Relaxed surfaces of SmAl4NC3 (P21/m)

Miller indices refer to the conventional cell with roughly a = 8.1 Å, b = 3.3 Å, c = 8.2 Å, beta = 90.5°. A slab's termination, or an adsorbate's site, needn't be the most stable one. Unless it was free, the lattice is the bulk crystal's, which may come from another functional.

A (001) slab (8 Al, 6 C, 2 N and 2 Sm atoms), relaxed in RPBE:
18
Lattice="3.3541 0 0 0 8.0743 0 0 0 23.2677" pbc="T T F"
N 2.516 6.314 7.915
Al 2.516 4.477 8.19
Al 0.839 6.823 8.525
C 0.839 3.592 8.741
Sm 2.516 1.818 9.816
C 0.839 7.854 10.226
Al 0.839 4.291 10.668
Al 2.516 6.953 10.968
C 2.516 5.06 11.505
C 0.839 2.496 11.763
Al 0.839 0.602 12.299
Al 2.516 3.264 12.599
C 2.516 7.776 13.042
Sm 0.839 5.738 13.452
C 2.516 3.963 14.527
Al 2.516 0.733 14.742
Al 0.839 3.079 15.077
N 0.839 1.242 15.353

A (001) slab with C added as an adsorbate (16 Al, 13 C, 4 N and 4 Sm atoms, net moment 0.3 μB), relaxed in RPBE with the first 20 atoms held:
37
Lattice="6.7082 0 0 0 8.0743 0 0 0 23.2677" pbc="T T F"
N 2.516 6.314 6.665
N 5.87 6.314 6.665
Al 2.516 4.477 6.94
Al 5.87 4.477 6.94
Al 0.839 6.823 7.275
Al 4.193 6.823 7.275
C 0.839 3.592 7.491
C 4.193 3.592 7.491
Sm 2.516 1.818 8.566
Sm 5.87 1.818 8.566
C 0.839 7.854 8.976
C 4.193 7.854 8.976
Al 0.839 4.291 9.418
Al 4.193 4.291 9.418
Al 2.516 6.953 9.718
Al 5.87 6.953 9.718
C 2.516 5.06 10.255
C 5.87 5.06 10.255
C 0.839 2.496 10.513
C 4.193 2.496 10.513
Al 0.847 0.607 11.04
Al 4.185 0.607 11.04
Al 2.515 3.286 11.287
Al 5.87 3.259 11.391
C 2.516 7.776 11.797
C 5.87 7.779 11.775
Sm 0.801 5.765 12.174
Sm 4.231 5.764 12.174
C 2.515 3.95 13.178
C 5.87 4.042 13.333
Al 2.516 0.742 13.49
Al 5.87 0.757 13.451
N 0.833 1.29 14.05
N 4.2 1.29 14.05
Al 0.726 3.149 14.135
Al 4.306 3.149 14.135
C 2.516 3.931 14.56

A (001) slab (16 Al, 12 C, 4 N and 4 Sm atoms), relaxed in RPBE with the first 20 atoms held:
36
Lattice="6.7082 0 0 0 8.0743 0 0 0 23.2677" pbc="T T F"
N 2.516 6.314 6.665
N 5.87 6.314 6.665
Al 2.516 4.477 6.94
Al 5.87 4.477 6.94
Al 0.839 6.823 7.275
Al 4.193 6.823 7.275
C 0.839 3.592 7.491
C 4.193 3.592 7.491
Sm 2.516 1.818 8.566
Sm 5.87 1.818 8.566
C 0.839 7.854 8.976
C 4.193 7.854 8.976
Al 0.839 4.291 9.418
Al 4.193 4.291 9.418
Al 2.516 6.953 9.718
Al 5.87 6.953 9.718
C 2.516 5.06 10.255
C 5.87 5.06 10.255
C 0.839 2.496 10.513
C 4.193 2.496 10.513
Al 0.839 0.603 11.048
Al 4.193 0.603 11.048
Al 2.516 3.263 11.35
Al 5.87 3.263 11.35
C 2.516 7.775 11.787
C 5.87 7.775 11.787
Sm 0.838 5.737 12.198
Sm 4.192 5.737 12.198
C 2.517 3.961 13.276
C 5.871 3.963 13.276
Al 2.516 0.733 13.487
Al 5.87 0.731 13.488
Al 0.839 3.079 13.826
Al 4.194 3.079 13.825
N 0.839 1.241 14.097
N 4.193 1.241 14.096
